Relaxed structures: R-3 MnTiO3(10-14) on Fm-3m Cs2PbCl6(110)

2 cells of MnTiO3(10-14) on 1 of Cs2PbCl6(110), with [20-2-1] along [1-10]; the film is strained by +1.5% and −2.9% in the plane and +1.1% along its normal. The learned potential PET-MAD placed the film on the substrate, for up to three pairs of terminations. DFT then relaxed up to 6 Å on each side of the interface, with the rest of the substrate held and the rest of the film rigid, and the same atoms of each slab alone.

The interface (30 Cl, 10 Cs, 28 Mn, 84 O, 5 Pb and 28 Ti atoms), relaxed in r2SCAN+rVV10:
185
Lattice="7.3373 0 0 0 10.3765 0 0 0 51.84" pbc="T T F"
Cl 5.481 -0.001 6.804
Cl 1.843 10.371 6.803
Pb 7.332 10.374 8.499
Cs 3.665 2.471 8.644
Cl 7.333 2.543 8.577
Cl 7.326 7.827 8.576
Cs 3.667 7.899 8.639
Cl 1.89 5.188 10.409
Cl 5.441 5.185 10.404
Cl 1.765 10.373 10.36
Cl 5.565 10.373 10.363
Cs 0 2.594 12.235
Cl 3.669 2.644 12.235
Pb 3.669 5.188 12.235
Cl 3.669 7.732 12.235
Cs 0 7.782 12.235
Cl 1.87 5.188 14.034
Cl 5.468 5.188 14.034
Cl 1.799 0 14.105
Cl 5.538 0 14.105
Pb 0 0 15.904
Cl 0 2.544 15.904
Cs 3.669 2.594 15.904
Cl 0 7.832 15.904
Cs 3.669 7.782 15.904
Cl 1.799 0 17.703
Cl 5.538 0 17.703
Cl 1.87 5.188 17.773
Cl 5.468 5.188 17.773
Cl 3.672 7.733 19.538
Cs 0.013 2.589 19.561
Cl 3.678 2.662 19.576
Pb 3.672 5.199 19.562
Cs 0.037 7.777 19.568
Cl 5.457 10.293 21.194
Cl 1.88 5.207 21.387
Cl 5.472 5.213 21.382
Cl 1.988 10.366 21.429
Pb 7.252 0.001 23.035
Cs 3.639 2.595 23.136
Cs 3.745 7.756 23.119
Cl 7.252 2.679 23.168
Cl 0.18 7.748 23.547
Cl 5.13 10.359 24.857
Cl 1.191 0.6 25.612
O 4.43 7.811 26.217
O 4.354 2.65 26.285
O 7.036 3.599 26.914
O 3.396 5.08 26.891
O 7.132 8.718 27.019
Ti 5.309 9.251 27.113
Ti 5.259 4.04 27.192
Mn 1.612 9.352 27.239
Mn 1.644 4.161 27.268
O 3.334 10.116 27.255
Ti 3.901 6.737 27.546
Ti 3.876 1.521 27.63
Mn 0.079 1.686 27.56
Mn 0.087 6.85 27.744
O 5.677 5.871 27.79
O 5.659 0.671 27.871
O 2.106 7.558 27.892
O 2.151 2.305 28.018
O 4.81 3.174 28.728
O 4.847 8.331 28.679
O 1.014 0.045 28.932
O 1.014 5.275 28.925
O 3.637 6.127 29.596
O 3.662 0.979 29.686
O 0.098 2.549 29.694
O 0.108 7.703 29.731
Ti 1.95 1.656 29.944
Ti 1.957 6.838 29.97
Mn 5.652 1.62 30.055
Mn 5.609 6.832 30.05
Mn 4.145 9.432 30.294
Ti 0.501 4.227 30.419
Mn 4.129 4.252 30.374
Ti 0.511 9.429 30.424
O 2.325 3.349 30.701
O 2.348 8.53 30.683
O 6.139 4.941 30.777
O 6.134 10.102 30.777
O 1.399 0.63 31.435
O 1.436 5.829 31.442
O 4.999 2.683 31.744
O 4.986 7.864 31.743
O 0.307 3.536 32.397
O 0.307 8.724 32.397
O 4.073 5.178 32.481
O 4.073 10.367 32.481
Mn 2.267 4.266 32.812
Ti 5.933 4.254 32.751
Ti 5.933 9.443 32.751
Mn 2.267 9.454 32.812
Mn 0.792 1.659 33.157
Ti 4.463 1.67 33.217
Mn 0.792 6.847 33.157
Ti 4.463 6.858 33.217
O 6.32 0.75 33.487
O 6.32 5.938 33.487
O 2.751 2.391 33.573
O 2.751 7.579 33.573
O 5.405 3.238 34.24
O 5.405 8.426 34.24
O 1.631 0.094 34.523
O 1.631 5.283 34.523
O 4.285 0.942 35.191
O 4.285 6.13 35.191
O 0.713 2.584 35.275
O 0.713 7.772 35.275
Ti 2.573 1.66 35.545
Ti 2.573 6.848 35.545
Mn 6.244 1.672 35.607
Mn 6.244 6.86 35.607
Ti 1.103 4.264 36.012
Mn 4.77 4.253 35.952
Mn 4.77 9.441 35.952
Ti 1.103 9.453 36.012
O 2.96 3.344 36.281
O 2.96 8.533 36.281
O 6.728 4.985 36.367
O 6.728 10.173 36.367
O 2.045 0.644 37.034
O 2.045 5.832 37.034
O 5.608 2.689 37.318
O 5.608 7.877 37.318
O 0.924 3.536 37.985
O 0.924 8.724 37.985
O 4.69 5.178 38.069
O 4.69 10.367 38.069
Ti 6.55 4.254 38.34
Ti 6.55 9.443 38.34
Mn 2.884 4.266 38.401
Mn 2.884 9.454 38.401
Mn 1.409 1.659 38.746
Mn 1.409 6.847 38.746
Ti 5.08 1.67 38.806
Ti 5.08 6.858 38.806
O 6.937 0.75 39.076
O 6.937 5.938 39.076
O 3.368 2.391 39.161
O 3.368 7.579 39.161
O 6.022 3.238 39.828
O 6.022 8.426 39.828
O 2.235 0.113 40.025
O 2.235 5.302 40.025
O 4.878 0.969 40.751
O 1.314 2.567 40.804
O 4.878 6.157 40.751
O 1.314 7.755 40.804
Ti 3.184 1.696 41.083
Mn 6.85 1.672 41.077
Ti 3.184 6.885 41.083
Mn 6.85 6.86 41.077
Ti 1.665 4.287 41.501
Mn 5.415 4.294 41.475
Ti 1.665 9.475 41.501
Mn 5.415 9.482 41.475
O 3.58 3.405 41.753
O 0.001 5.005 41.82
O 3.58 8.593 41.753
O 0.001 10.193 41.82
O 2.641 0.657 42.547
O 2.641 5.846 42.547
O 6.184 2.721 42.684
O 6.184 7.909 42.684
O 1.557 3.666 43.517
O 1.557 8.854 43.517
Mn 3.574 4.152 43.641
O 5.289 5.178 43.59
Mn 3.574 9.34 43.641
O 5.289 10.366 43.59
Ti 7.103 4.377 43.903
Ti 7.103 9.565 43.903
Mn 1.939 1.794 44.053
Mn 1.939 6.982 44.053
Ti 5.682 1.849 44.196
Ti 5.682 7.037 44.196
O 0.23 0.836 44.536
O 3.92 2.33 44.493
O 0.23 6.024 44.536
O 3.92 7.518 44.493
O 6.542 3.227 45.17
O 6.542 8.415 45.17

The strained slab of R-3 MnTiO3(10-14) alone (28 Mn, 84 O and 28 Ti atoms), relaxed in r2SCAN+rVV10:
140
Lattice="7.3373 0 0 0 10.3765 0 0 0 32" pbc="T T F"
O 4.426 2.649 6.491
O 4.426 7.837 6.491
O 7.059 3.581 7.145
O 3.425 5.044 7.146
O 7.059 8.769 7.145
O 3.425 10.233 7.146
Ti 5.275 4.038 7.439
Ti 5.275 9.226 7.439
Mn 1.666 4.149 7.533
Mn 1.665 9.337 7.533
Ti 3.894 1.517 7.787
Ti 3.894 6.705 7.787
Mn 0.066 1.726 7.954
Mn 0.066 6.914 7.955
O 5.685 0.684 8.059
O 5.685 5.872 8.059
O 2.116 2.239 8.182
O 2.116 7.427 8.183
O 4.816 3.167 8.966
O 4.816 8.355 8.966
O 1.009 0.035 9.179
O 1.009 5.223 9.179
O 3.656 0.913 9.852
O 0.092 2.501 9.949
O 3.656 6.101 9.852
O 0.092 7.689 9.949
Ti 1.963 1.609 10.175
Ti 1.963 6.797 10.175
Mn 5.622 1.596 10.289
Mn 5.622 6.784 10.289
Mn 4.119 4.227 10.608
Mn 4.119 9.416 10.608
Ti 0.501 4.206 10.662
Ti 0.501 9.394 10.662
O 2.329 3.302 10.917
O 2.329 8.491 10.917
O 6.131 4.902 11.009
O 6.131 10.09 11.009
O 1.42 0.598 11.668
O 1.42 5.787 11.668
O 4.978 2.651 11.963
O 4.978 7.84 11.963
O 0.294 3.504 12.614
O 0.294 8.692 12.614
O 4.06 5.147 12.698
O 4.06 10.335 12.698
Mn 2.253 4.234 13.03
Ti 5.92 4.223 12.968
Mn 2.253 9.423 13.03
Ti 5.92 9.411 12.968
Mn 0.779 1.627 13.375
Ti 4.45 1.639 13.435
Mn 0.779 6.816 13.375
Ti 4.45 6.827 13.435
O 6.307 0.719 13.704
O 6.307 5.907 13.704
O 2.737 2.359 13.79
O 2.737 7.548 13.79
O 5.392 3.206 14.457
O 5.392 8.395 14.457
O 1.617 0.063 14.741
O 1.617 5.251 14.741
O 4.271 0.91 15.408
O 4.271 6.098 15.408
O 0.7 2.553 15.492
O 0.7 7.741 15.492
Ti 2.56 1.629 15.763
Mn 6.23 1.64 15.824
Ti 2.56 6.817 15.763
Mn 6.23 6.829 15.824
Ti 1.09 4.233 16.229
Mn 4.756 4.221 16.169
Ti 1.09 9.421 16.229
Mn 4.756 9.41 16.169
O 2.947 3.313 16.499
O 2.947 8.501 16.499
O 6.714 4.954 16.584
O 6.714 10.142 16.584
O 2.032 0.612 17.252
O 2.032 5.801 17.252
O 5.595 2.657 17.535
O 5.595 7.845 17.535
O 0.911 3.504 18.203
O 0.911 8.692 18.203
O 4.677 5.147 18.287
O 4.677 10.335 18.287
Mn 2.87 4.234 18.618
Ti 6.537 4.223 18.557
Mn 2.87 9.423 18.618
Ti 6.537 9.411 18.557
Mn 1.396 1.627 18.963
Ti 5.067 1.639 19.023
Mn 1.396 6.816 18.963
Ti 5.067 6.827 19.023
O 6.924 0.719 19.293
O 6.924 5.907 19.293
O 3.354 2.359 19.379
O 3.354 7.548 19.379
O 6.009 3.206 20.046
O 6.009 8.395 20.046
O 2.221 0.082 20.242
O 2.221 5.27 20.242
O 4.865 0.938 20.968
O 1.3 2.535 21.021
O 4.865 6.126 20.968
O 1.3 7.723 21.021
Mn 6.837 1.64 21.295
Ti 3.171 1.665 21.3
Mn 6.837 6.828 21.295
Ti 3.171 6.853 21.3
Ti 1.651 4.255 21.718
Mn 5.402 4.262 21.692
Ti 1.651 9.444 21.718
Mn 5.402 9.451 21.692
O 3.566 3.373 21.97
O 7.324 4.973 22.037
O 3.566 8.561 21.97
O 7.324 10.162 22.037
O 2.627 0.626 22.764
O 2.627 5.814 22.764
O 6.17 2.689 22.902
O 6.17 7.877 22.902
O 1.544 3.634 23.734
O 1.544 8.823 23.734
O 5.275 5.146 23.808
O 5.275 10.334 23.808
Mn 3.56 4.12 23.858
Mn 3.56 9.309 23.858
Ti 7.09 4.345 24.121
Ti 7.09 9.533 24.121
Mn 1.925 1.762 24.27
Mn 1.925 6.951 24.27
Ti 5.669 1.817 24.413
Ti 5.669 7.005 24.413
O 3.906 2.298 24.71
O 3.906 7.487 24.71
O 0.216 0.804 24.754
O 0.216 5.993 24.754
O 6.528 3.195 25.388
O 6.528 8.384 25.388
